Relaxed structures from a DFT study of interstitial O near the interface of amorphous Al2O3 on amorphous InGaZn4O7

They can include metastable forms and reference structures, such as a clean host or a free molecule. Learned potentials proposed many of the starting structures, and made any amorphous part.

A periodic cell (Al52Ga11In11O156Zn44), relaxed in r2SCAN:
274
Lattice="11 0 0 0 11 0 0 0 25.5228" pbc="T T T"
Al 3.715 1.464 0.099
O 8.557 7.755 0.127
Zn 0.612 1.369 0.236
Al 10.688 4.596 0.343
O 5.547 2.839 0.357
Zn 2.223 7.059 0.423
Zn 10.51 7.919 0.398
Zn 5.094 8.705 0.386
Ga 6.659 0.545 0.503
In 7.548 5.805 0.618
O 7.024 9.752 0.581
O 3.207 8.886 0.807
O 3.007 5.641 1.42
O 5.998 7.187 1.38
Zn 8.626 2.277 1.457
O 10.452 1.544 1.848
O 3.858 1.791 1.833
O 7.715 3.93 2.077
O 10.858 4.463 2.13
O 0.881 7.588 2.088
In 7.748 8.43 2.094
O 6.948 1.25 2.198
Zn 4.509 6.465 2.389
In 5.702 3.034 2.487
O 8.664 6.552 2.495
Zn 1.367 5.678 2.572
Zn 2.385 8.866 2.661
Zn 10.701 10.876 2.815
O 9.534 9.325 2.968
Ga 2.998 0.87 3.144
O 1.636 10.607 3.099
Zn 0.336 2.768 3.182
O 4.855 4.806 3.355
Zn 10.505 7.664 3.532
In 8.917 4.802 3.618
O 3.802 7.838 3.632
O 6.952 9.463 3.695
Zn 6.319 0.434 3.843
O 4.395 10.882 3.849
O 2.113 2.367 3.91
O 1.927 5.431 4.443
O 5.401 2.398 4.515
Zn 5.233 8.899 4.494
Ga 8.657 9.962 4.626
O 10.178 3.358 4.7
In 3.375 3.806 4.732
O 10.277 0.127 4.811
Zn 5.712 5.723 4.864
O 0.926 8.333 4.857
O 9.921 6.288 5.012
Zn 2.601 7.253 5.088
O 7.543 4.974 5.268
Zn 1.03 10.296 5.258
O 7.658 0.375 5.366
O 6.35 7.344 5.61
Zn 4.372 0.577 5.699
In 0.345 4.811 5.747
O 8.924 8.613 5.847
Zn 9.437 1.544 5.913
Ga 8.131 6.828 5.93
O 4.634 4.634 6.127
O 2.502 0.261 6.157
In 6.461 3.224 6.213
O 5.041 9.743 6.247
In 10.768 7.945 6.618
O 1.835 3.588 6.654
O 3.283 7.697 6.828
Zn 6.661 10.755 6.938
Zn 1.548 1.647 6.989
O 5.466 1.43 7.112
O 8.226 2.454 7.135
Zn 5.394 8.132 7.283
Zn 2.928 9.607 7.35
O 0.579 6.155 7.42
O 0.821 9.53 7.397
O 10.739 1.488 7.576
O 8.741 6.846 7.748
Zn 4.688 5.092 8.009
O 6.26 4.015 8.232
Zn 2.365 6.787 8.221
O 6.775 9.554 8.438
Zn 9.72 2.86 8.53
Ga 1.983 3.83 8.518
Zn 4.247 1.175 8.598
O 5.596 6.728 8.566
Zn 0.091 10.841 8.611
Zn 6.998 2.304 8.779
O 2.581 2.118 8.881
Zn 7.304 5.609 8.868
Zn 10.244 5.715 8.935
O 3.878 10.289 8.928
O 3.112 5.122 9.138
In 8.389 8.479 9.179
O 8.803 4.458 9.338
O 0.402 4.005 9.403
O 9.549 10.141 9.662
O 2.346 7.741 9.834
O 5.701 1.377 9.956
O 8.572 2.034 10.055
Zn 5.71 10.213 10.071
O 10.415 7.165 10.22
O 1.183 10.976 10.238
O 7.532 7.059 10.438
Zn 5.532 7.276 10.411
In 2.856 9.609 10.681
Ga 8.581 0.364 10.795
In 2.154 1.705 10.971
Ga 1.062 7.276 11.03
Ga 8.432 3.678 11.091
Zn 3.463 5.119 11.223
O 6.612 3.917 11.334
O 4.77 8.841 11.252
O 7.212 10.326 11.315
Ga 5.42 2.489 11.38
Zn 0.413 4.408 11.36
Zn 10.806 10.005 11.39
O 3.714 3.196 11.51
Zn 8.981 6.95 11.746
O 3.479 0.317 11.815
O 9.612 4.947 11.826
O 1.693 5.789 12.024
O 4.936 6.141 11.955
O 1.194 8.818 12.025
O 0.729 2.674 12.144
O 9.784 0.429 12.172
O 9.407 8.656 12.636
Zn 6.482 5.316 12.756
O 8.458 2.648 12.86
Zn 4.747 7.85 12.985
Zn 7.755 9.596 13.011
O 5.64 1.638 13.116
Ga 10.187 1.993 13.112
Al 4.124 0.552 13.409
O 8.011 6.245 13.598
Zn 0.019 8.604 13.673
Zn 9.674 5.289 13.779
O 3.008 7.554 13.853
Zn 4.311 3.289 14.03
Al 1.997 6.096 13.996
Ga 7.116 2.438 14.093
Zn 1.574 2.707 14.128
O 6.356 8.343 14.093
O 2.721 4.453 14.197
O 0.212 6.687 14.199
O 3.199 1.687 14.284
O 6.192 4.089 14.314
O 4.238 10.003 14.323
O 0.212 1.258 14.395
O 10.525 3.734 14.377
O 7.221 10.668 14.581
O 1.245 9.64 14.816
Al 2.866 8.939 14.92
Al 7.591 7.333 14.954
Al 5.803 9.787 15.235
Al 0.374 0.013 15.537
O 7.805 1.918 15.743
O 9.074 7.833 15.825
O 9.717 10.438 15.936
Al 8.137 0.21 15.957
Al 5.897 4.803 16.033
O 4.35 5.729 15.966
O 1.816 6.042 15.952
Al 0.173 6.743 16.029
O 4.589 3.28 16.129
Al 10.755 3.788 16.097
Al 2.96 4.471 16.107
O 1.493 3.278 16.234
O 6.834 6.398 16.215
O 5.334 0.19 16.535
O 10.105 5.434 16.568
O 3.197 8.442 16.569
O 6.408 8.939 16.679
O 0.91 0.548 17.044
O 7.394 4.177 16.968
Al 9.738 8.989 16.958
Al 4.835 1.816 17.076
O 0.341 8.221 17.055
O 9.848 2.877 17.234
Al 3.513 6.535 17.365
Al 1.616 2.017 17.505
Al 7.955 2.548 17.513
Al 8.542 5.399 17.516
O 7.745 0.071 17.71
Al 6.431 7.493 17.772
Al 1.932 8.693 17.814
O 3.287 1.559 17.913
O 3.062 4.772 17.886
Al 6.091 10.287 17.96
O 6.159 2.361 18.184
O 5.033 6.582 18.392
O 7.79 6.637 18.551
O 2.431 7.233 18.602
O 9.478 9.468 18.654
O 2.235 10.073 18.829
O 1.093 2.971 18.898
O 5.977 8.855 19.047
O 8.775 1.942 19.103
Al 10.194 3.104 19.09
O 9.18 4.615 19.077
Al 8.943 0.178 19.236
Al 3.34 0.384 19.239
O 5.097 0.16 19.319
Al 2.502 4.22 19.43
Al 5.737 3.134 19.696
O 3.931 3.146 20.041
O 6.458 4.729 20.045
Al 5.197 5.977 20.041
Al 10.019 8.551 20.05
O 1.144 5.321 20.054
Al 8.2 5.669 20.133
O 0.744 8.447 20.124
O 10.696 0.285 20.243
Al 2.035 7.001 20.309
Al 1.208 10.177 20.418
O 9.343 7.044 20.453
Al 5.034 8.704 20.542
O 3.568 5.637 20.591
O 7.759 10.829 20.556
O 2.471 0.464 20.79
Al 6.109 0.384 20.86
O 10.539 3.054 20.931
O 3.308 8.394 20.96
O 5.876 2.104 21.125
O 5.855 7.211 21.146
Al 0.601 4.369 21.401
O 9.566 9.233 21.639
Al 10.753 1.45 21.658
O 5.307 10.023 21.665
Al 4.191 2.668 21.791
O 2.23 3.762 22.015
O 8.4 5.589 22.017
O 1.838 6.693 22.117
Al 9.042 7.352 22.178
Al 8.405 10.485 22.231
Al 3.293 5.396 22.45
O 0.976 10.102 22.358
O 9.251 1.133 22.514
Al 2.367 0.358 22.595
O 4.73 4.152 22.671
Al 2.975 8.121 22.739
O 3.967 1.205 22.783
O 1.078 1.656 22.921
O 10.832 4.833 22.943
O 7.635 8.069 22.921
O 6.847 0.359 23.012
Al 5.976 7.329 23.026
O 4.221 6.878 23.122
O 7.626 3.397 23.319
Al 9.031 4.607 23.308
O 10.445 7.524 23.282
Al 10.639 9.351 23.378
Al 5.075 10.606 23.401
O 3.274 9.878 23.481
Al 7.941 1.671 23.568
Al 6.149 4.353 23.668
Al 0.849 6.397 23.653
Al 1.662 3.283 23.764
O 8.991 9.977 23.905
O 2.281 5.131 24.025
O 6.6 5.979 24.07
O 5.765 8.898 24.094
O 1.96 7.898 24.232
Al 7.706 8.928 24.545
O 3.053 2.823 24.777
Al 2.153 9.636 25.022
O 5.034 0.347 25.133
O 0.413 3.186 25.1
O 9.084 4.747 25.1
O 0.325 9.57 25.098
O 8.085 1.47 25.289
O 5.592 4.237 25.411
O 0.357 6.16 25.419
O 2.232 0.401 25.459
Zn 3.518 4.529 25.48

A periodic cell (Al52Ga11In11O156Zn44, charge -1, net moment 1 μB), relaxed in r2SCAN:
274
Lattice="11 0 0 0 11 0 0 0 25.5228" pbc="T T T"
Zn 0.727 1.405 0.133
Zn 3.432 4.426 0.1
O 8.541 7.657 0.199
Ga 6.636 0.532 0.421
O 5.442 4.271 0.372
Al 10.619 4.61 0.379
Zn 2.203 7.01 0.428
Zn 5.098 8.819 0.423
Zn 10.492 7.872 0.49
In 7.415 5.758 0.593
O 7.077 9.734 0.564
O 3.178 8.863 0.797
Zn 8.662 2.282 1.383
O 6 7.224 1.425
O 4.017 1.792 1.495
O 2.938 5.64 1.5
O 10.525 1.581 1.78
O 7.776 3.979 2.046
O 6.894 1.36 2.07
O 0.857 7.604 2.129
In 7.746 8.438 2.11
O 10.815 4.496 2.173
In 5.687 3.156 2.256
Zn 4.472 6.509 2.368
Zn 1.319 5.71 2.632
Zn 2.363 8.889 2.629
O 8.75 6.682 2.736
Zn 10.71 10.902 2.689
Ga 3.118 0.965 2.866
O 9.545 9.397 2.927
O 1.695 10.708 2.943
Zn 0.37 2.769 3.153
O 4.883 4.877 3.333
Zn 10.437 7.678 3.54
In 8.962 4.805 3.625
O 3.802 7.905 3.624
O 2.236 2.437 3.695
O 6.962 9.576 3.654
Zn 6.333 0.594 3.789
O 4.402 10.993 3.766
O 5.503 2.491 4.36
Zn 5.281 8.938 4.425
O 1.956 5.455 4.482
In 3.449 3.837 4.646
Ga 8.682 10.026 4.581
O 10.319 0.186 4.747
O 10.234 3.347 4.708
Zn 5.768 5.741 4.829
O 0.952 8.412 4.838
Zn 1.099 10.379 5.007
O 9.989 6.291 5.126
Zn 2.622 7.294 5.079
O 7.694 0.446 5.329
O 7.587 4.99 5.269
Zn 4.288 0.524 5.637
O 6.386 7.37 5.578
In 0.392 4.801 5.782
O 8.961 8.65 5.79
Zn 9.463 1.576 5.89
Ga 8.171 6.856 5.899
O 4.667 4.64 6.093
O 2.433 0.2 6.158
In 6.47 3.222 6.16
O 5.068 9.758 6.178
In 10.804 7.961 6.588
O 1.85 3.537 6.658
O 3.291 7.704 6.838
Zn 6.65 10.804 6.869
O 5.391 1.453 6.999
Zn 1.54 1.61 7.029
O 8.226 2.454 7.139
Zn 5.369 8.148 7.227
Zn 2.832 9.585 7.388
O 0.615 6.156 7.454
O 10.725 1.45 7.599
O 0.834 9.375 7.635
O 8.744 6.885 7.74
Zn 4.71 5.12 7.968
O 6.282 4.038 8.198
Zn 2.365 6.802 8.247
O 6.773 9.639 8.413
Zn 9.736 2.854 8.54
Ga 2.01 3.813 8.515
O 5.619 6.762 8.536
Zn 4.267 1.165 8.551
Zn 0.075 10.814 8.643
Zn 7.026 2.349 8.778
Zn 7.335 5.627 8.824
O 2.592 2.092 8.887
Zn 10.277 5.723 8.937
O 3.874 10.283 8.908
O 3.148 5.101 9.123
In 8.354 8.509 9.123
O 8.825 4.468 9.341
O 0.43 3.983 9.415
O 9.529 10.128 9.702
O 5.714 1.399 9.916
O 2.456 7.665 9.916
O 8.588 2.04 10.075
Zn 5.72 10.229 10.067
O 10.478 7.118 10.269
O 1.187 10.963 10.27
O 7.554 7.084 10.419
Zn 5.542 7.275 10.395
In 2.868 9.599 10.674
Ga 8.579 0.368 10.823
In 2.168 1.693 10.979
Ga 8.447 3.681 11.101
Ga 1.117 7.243 11.071
Zn 3.489 5.114 11.204
O 4.796 8.844 11.25
O 6.626 3.902 11.349
Ga 5.431 2.472 11.376
Zn 0.428 4.396 11.371
Zn 10.803 9.969 11.406
O 7.187 10.371 11.36
O 3.729 3.188 11.512
Zn 9.005 6.943 11.723
O 3.519 0.308 11.796
O 9.625 4.933 11.848
O 4.96 6.136 11.948
O 1.212 8.801 12.041
O 1.725 5.751 12.072
O 9.797 0.413 12.189
O 0.74 2.658 12.158
O 9.411 8.638 12.651
Zn 6.491 5.301 12.775
O 8.472 2.641 12.891
Zn 4.748 7.845 12.979
Zn 7.746 9.568 13.023
O 5.654 1.622 13.12
Ga 10.199 1.976 13.124
Al 4.141 0.529 13.403
O 8.02 6.228 13.62
Zn 0.025 8.568 13.687
Zn 9.691 5.288 13.802
O 3.032 7.529 13.897
Zn 4.32 3.256 14.05
Al 2.03 6.065 14.039
Ga 7.125 2.414 14.117
Zn 1.578 2.696 14.148
O 6.35 8.313 14.108
O 2.741 4.422 14.25
O 3.197 1.661 14.261
O 6.189 4.064 14.334
O 0.25 6.669 14.258
O 4.24 9.987 14.329
O 0.206 1.257 14.429
O 10.563 3.741 14.398
O 7.221 10.622 14.614
O 1.244 9.624 14.806
Al 2.866 8.931 14.947
Al 7.583 7.31 14.978
Al 5.791 9.755 15.263
Al 0.382 10.99 15.544
O 7.792 1.877 15.775
O 9.043 7.837 15.859
Al 8.134 0.171 15.987
O 4.36 5.678 16.028
O 1.859 6.007 16.021
O 9.729 10.427 15.963
Al 10.774 3.763 16.122
Al 5.905 4.76 16.059
Al 0.226 6.709 16.09
O 4.594 3.221 16.16
Al 2.985 4.405 16.166
O 6.846 6.354 16.24
O 1.508 3.232 16.274
O 5.334 0.152 16.566
O 10.119 5.417 16.595
O 3.185 8.47 16.604
O 6.342 8.878 16.705
O 0.968 0.482 17.047
O 7.395 4.133 16.974
Al 9.751 8.971 16.978
Al 4.842 1.767 17.132
O 0.357 8.209 17.081
O 9.857 2.839 17.236
Al 3.49 6.474 17.417
Al 1.635 1.961 17.545
Al 7.959 2.522 17.542
Al 8.533 5.369 17.521
O 7.741 10.983 17.732
Al 6.415 7.444 17.808
Al 1.948 8.715 17.871
O 3.301 1.518 17.983
O 3.073 4.701 17.953
Al 6.077 10.23 17.993
O 6.167 2.314 18.238
O 5.014 6.547 18.442
O 7.768 6.576 18.582
O 2.409 7.212 18.619
O 9.513 9.431 18.68
O 1.092 2.902 18.934
O 2.243 10.076 18.935
O 8.796 1.874 19.096
Al 10.2 3.057 19.098
O 9.162 4.551 19.061
O 6.011 8.8 19.089
Al 8.95 0.117 19.259
O 5.109 0.112 19.359
Al 3.351 0.384 19.366
Al 2.512 4.161 19.517
Al 5.716 3.029 19.778
O 3.907 3.018 20.137
O 6.445 4.623 20.056
O 1.122 5.288 20.05
Al 8.205 5.6 20.144
Al 5.197 5.874 20.07
Al 10.048 8.495 20.068
O 0.771 8.428 20.202
O 10.717 0.248 20.304
Al 2.034 6.949 20.332
O 9.395 6.965 20.43
Al 1.231 10.159 20.541
O 3.569 5.517 20.611
Al 5.071 8.577 20.573
O 7.772 10.781 20.575
Al 6.122 0.287 20.901
O 10.497 3.041 20.931
O 2.533 0.408 20.964
O 3.351 8.263 20.961
O 5.837 1.989 21.218
O 5.893 7.087 21.173
Al 0.539 4.374 21.413
O 9.524 9.146 21.637
Al 10.716 1.45 21.683
O 5.329 9.915 21.674
Al 4.182 2.568 21.909
O 2.156 3.762 22.031
O 8.428 5.511 21.979
O 1.842 6.615 22.127
Al 9.075 7.267 22.164
Al 8.433 10.437 22.25
O 9.223 1.074 22.521
Al 3.285 5.285 22.505
O 0.947 10.074 22.472
Al 3.018 7.996 22.743
Al 2.296 0.336 22.831
O 4.664 4.034 22.815
O 0.994 1.681 22.943
O 6.853 0.229 23.046
O 10.797 4.777 22.987
O 7.674 7.828 23.02
O 3.909 1.2 23.054
O 4.239 6.746 23.133
Al 6.019 7.071 23.077
O 10.463 7.464 23.273
O 7.615 3.317 23.369
Al 8.914 4.569 23.356
Al 10.636 9.268 23.449
O 3.338 9.706 23.433
Al 5.132 10.319 23.431
Al 7.914 1.608 23.585
Al 0.84 6.345 23.677
Al 1.523 3.344 23.772
O 8.985 9.864 23.91
Al 5.989 3.971 24.037
O 2.243 5.113 24.078
O 6.569 5.677 24.104
O 5.812 8.69 24.115
O 1.965 7.82 24.225
Al 7.715 8.805 24.567
O 5.588 2.349 24.872
O 2.833 2.814 24.857
O 2.229 0.345 25.032
Al 2.154 9.529 24.962
O 0.289 3.201 25.116
O 9.031 4.766 25.138
Al 3.881 1.446 25.15
O 0.327 9.467 25.159
O 5.002 10.982 25.158
O 8.178 1.352 25.283
O 0.334 6.148 25.453

A periodic cell (Al52Ga11In11O156Zn44), relaxed in HSE06:
274
Lattice="11 0 0 0 11 0 0 0 25.5228" pbc="T T T"
Al 3.664 1.374 0.006
Zn 3.419 4.458 0.076
Zn 0.577 1.357 0.212
O 8.522 7.71 0.162
Al 10.685 4.592 0.321
Zn 2.187 7.067 0.429
Zn 10.485 7.899 0.383
Zn 5.093 8.672 0.377
Ga 6.668 0.534 0.468
O 5.365 4.275 0.6
In 7.497 5.773 0.599
O 7.013 9.745 0.562
O 3.201 8.888 0.772
Zn 8.61 2.333 1.392
O 6.006 7.197 1.42
O 2.939 5.68 1.471
O 3.978 1.864 1.681
O 10.438 1.586 1.828
O 6.883 1.384 2.088
O 7.763 4.022 2.061
O 10.852 4.498 2.105
O 0.847 7.644 2.067
In 7.732 8.447 2.1
In 5.714 3.186 2.44
Zn 4.463 6.513 2.404
Zn 1.31 5.74 2.596
O 8.735 6.657 2.618
Zn 2.354 8.941 2.62
Zn 10.717 10.929 2.813
O 9.507 9.411 2.937
Ga 3.059 0.987 3.036
O 1.678 10.726 3.015
Zn 0.33 2.821 3.157
O 4.802 4.891 3.421
Zn 10.432 7.709 3.5
In 8.923 4.854 3.643
O 3.776 7.933 3.619
O 6.936 9.564 3.641
O 4.407 0.036 3.831
Zn 6.342 0.599 3.828
O 2.185 2.483 3.787
O 5.621 2.487 4.423
O 1.887 5.505 4.476
Zn 5.255 8.959 4.454
Ga 8.64 10 4.593
O 10.196 3.425 4.679
In 3.329 3.922 4.729
O 10.275 0.168 4.797
O 0.889 8.394 4.824
Zn 5.709 5.735 4.918
O 9.929 6.315 5.087
Zn 2.577 7.348 5.072
O 7.553 5.025 5.286
Zn 0.996 10.33 5.256
O 7.673 0.398 5.371
O 6.339 7.385 5.599
Zn 4.292 0.541 5.703
In 0.331 4.844 5.774
O 8.914 8.639 5.799
Ga 8.117 6.868 5.926
Zn 9.41 1.518 5.957
O 4.622 4.603 6.146
O 2.436 0.266 6.185
In 6.468 3.232 6.212
O 5.031 9.759 6.214
In 10.743 7.944 6.579
O 1.8 3.605 6.666
O 3.243 7.728 6.838
Zn 6.616 10.793 6.912
Zn 1.525 1.668 7.042
O 5.397 1.462 7.052
O 8.207 2.461 7.159
Zn 5.344 8.149 7.258
O 0.556 6.181 7.442
O 0.765 9.504 7.416
Zn 2.841 9.615 7.399
O 10.713 1.474 7.606
O 8.718 6.909 7.75
Zn 4.693 5.107 8.022
O 6.272 4.046 8.219
Zn 2.334 6.805 8.238
O 6.745 9.62 8.44
Ga 1.974 3.846 8.531
Zn 4.243 1.189 8.588
Zn 9.715 2.864 8.561
O 5.594 6.758 8.558
Zn 0.059 10.819 8.635
Zn 7.002 2.359 8.812
O 2.565 2.132 8.891
Zn 7.318 5.639 8.853
O 3.844 10.309 8.931
Zn 10.245 5.736 8.969
O 3.108 5.131 9.134
In 8.324 8.519 9.15
O 0.398 4.012 9.419
O 8.798 4.473 9.357
O 9.517 10.126 9.682
O 5.693 1.399 9.946
O 2.359 7.746 9.861
O 8.569 2.042 10.082
Zn 5.702 10.241 10.093
O 1.18 10.964 10.249
O 10.46 7.13 10.288
O 7.543 7.096 10.43
Zn 5.534 7.279 10.415
In 2.854 9.613 10.69
Ga 8.581 0.37 10.817
In 2.15 1.688 10.975
Ga 8.43 3.678 11.114
Ga 1.101 7.264 11.074
Zn 3.476 5.099 11.246
O 4.767 8.848 11.25
O 7.199 10.365 11.349
Ga 5.411 2.469 11.401
O 6.613 3.889 11.367
Zn 0.411 4.399 11.385
Zn 10.794 9.968 11.397
O 3.709 3.175 11.495
Zn 8.992 6.957 11.741
O 3.479 0.314 11.825
O 9.607 4.928 11.851
O 4.95 6.139 11.955
O 1.209 8.817 12.048
O 1.714 5.767 12.053
O 9.805 0.427 12.165
O 0.738 2.655 12.152
O 9.418 8.657 12.654
Zn 6.477 5.296 12.784
O 8.47 2.628 12.89
Zn 4.74 7.849 12.985
Zn 7.755 9.582 13.022
O 5.636 1.625 13.135
Ga 10.199 1.973 13.122
Al 4.121 0.531 13.421
O 8.009 6.236 13.612
Zn 0.032 8.583 13.695
Zn 9.675 5.279 13.8
O 3.013 7.535 13.876
Al 2.013 6.071 14.024
Ga 7.125 2.413 14.115
Zn 1.578 2.688 14.142
Zn 4.322 3.248 14.085
O 6.353 8.325 14.103
O 2.74 4.429 14.219
O 0.228 6.67 14.223
O 3.198 1.659 14.296
O 6.199 4.059 14.339
O 4.237 9.983 14.339
O 0.206 1.242 14.416
O 10.549 3.729 14.391
O 7.224 10.636 14.605
O 1.252 9.628 14.846
Al 2.866 8.918 14.943
Al 7.579 7.313 14.971
Al 5.803 9.759 15.25
Al 0.377 0 15.558
O 7.807 1.88 15.767
O 9.054 7.819 15.84
Al 8.136 0.173 15.98
O 4.357 5.691 15.989
O 1.827 6.006 15.968
Al 0.194 6.708 16.045
O 9.724 10.416 15.955
Al 10.774 3.772 16.107
Al 2.969 4.444 16.125
Al 5.905 4.771 16.053
O 4.605 3.243 16.16
O 1.507 3.255 16.249
O 6.827 6.368 16.225
O 5.347 0.155 16.551
O 10.115 5.415 16.582
O 3.195 8.403 16.584
O 6.377 8.892 16.693
O 7.405 4.149 16.975
Al 9.742 8.958 16.962
O 0.91 0.54 17.061
Al 4.855 1.775 17.102
O 0.341 8.183 17.062
O 9.858 2.873 17.238
Al 3.525 6.497 17.385
Al 1.634 1.996 17.516
Al 7.972 2.529 17.519
Al 8.561 5.354 17.535
O 7.749 10.998 17.722
Al 6.438 7.447 17.784
Al 1.931 8.642 17.822
O 3.297 1.516 17.92
O 3.073 4.739 17.899
Al 6.095 10.233 17.97
O 6.181 2.326 18.2
O 5.038 6.549 18.415
O 7.794 6.585 18.56
O 2.433 7.188 18.612
O 9.491 9.416 18.659
O 2.23 10.026 18.826
O 1.106 2.943 18.905
O 8.803 1.886 19.078
Al 10.209 3.06 19.089
O 9.184 4.563 19.091
O 6.003 8.807 19.07
Al 8.953 0.125 19.227
Al 3.341 0.328 19.232
O 5.097 0.111 19.313
Al 2.518 4.189 19.44
Al 5.74 3.094 19.707
O 3.937 3.11 20.039
O 6.464 4.683 20.049
Al 10.024 8.493 20.05
O 1.159 5.279 20.063
Al 8.203 5.618 20.141
Al 5.207 5.929 20.058
O 0.75 8.401 20.136
O 10.697 0.23 20.229
Al 2.057 6.951 20.32
Al 1.202 10.133 20.405
O 9.348 6.989 20.452
O 7.766 10.797 20.544
O 3.579 5.591 20.602
Al 5.065 8.64 20.562
Al 6.115 0.343 20.846
O 2.463 0.418 20.776
O 10.559 2.996 20.928
O 3.335 8.339 20.964
O 5.865 2.055 21.125
O 5.873 7.147 21.174
Al 0.619 4.314 21.396
Al 10.785 1.387 21.644
O 9.532 9.164 21.632
O 5.323 9.982 21.656
Al 4.177 2.63 21.788
O 2.25 3.72 22.014
O 8.411 5.541 22.015
O 1.862 6.643 22.12
Al 9.046 7.289 22.179
Al 8.414 10.45 22.209
O 0.953 10.085 22.343
O 9.301 1.043 22.507
Al 3.314 5.34 22.469
Al 2.363 0.316 22.575
O 4.745 4.096 22.669
Al 3 8.065 22.735
O 3.955 1.16 22.769
O 1.092 1.625 22.915
O 10.854 4.785 22.933
O 6.87 0.317 22.985
O 7.643 7.897 23.007
O 4.229 6.819 23.136
Al 5.985 7.193 23.067
O 7.726 3.313 23.198
Al 9.058 4.553 23.287
O 10.462 7.48 23.256
Al 10.628 9.301 23.353
Al 5.086 10.562 23.375
Al 7.993 1.609 23.533
O 3.273 9.841 23.46
Al 0.864 6.359 23.641
Al 6.189 4.143 23.667
Al 1.67 3.261 23.755
O 8.965 9.903 23.881
O 2.288 5.088 24.038
O 6.52 5.785 24.142
O 5.768 8.841 24.083
O 1.968 7.866 24.212
Al 7.689 8.871 24.546
O 3.063 2.787 24.757
Al 2.133 9.593 24.979
O 5.058 0.371 25.071
O 0.428 3.18 25.094
O 9.078 4.722 25.081
O 0.311 9.53 25.059
O 5.926 3.275 25.221
O 8.107 1.434 25.253
O 2.195 0.357 25.434
O 0.35 6.152 25.398
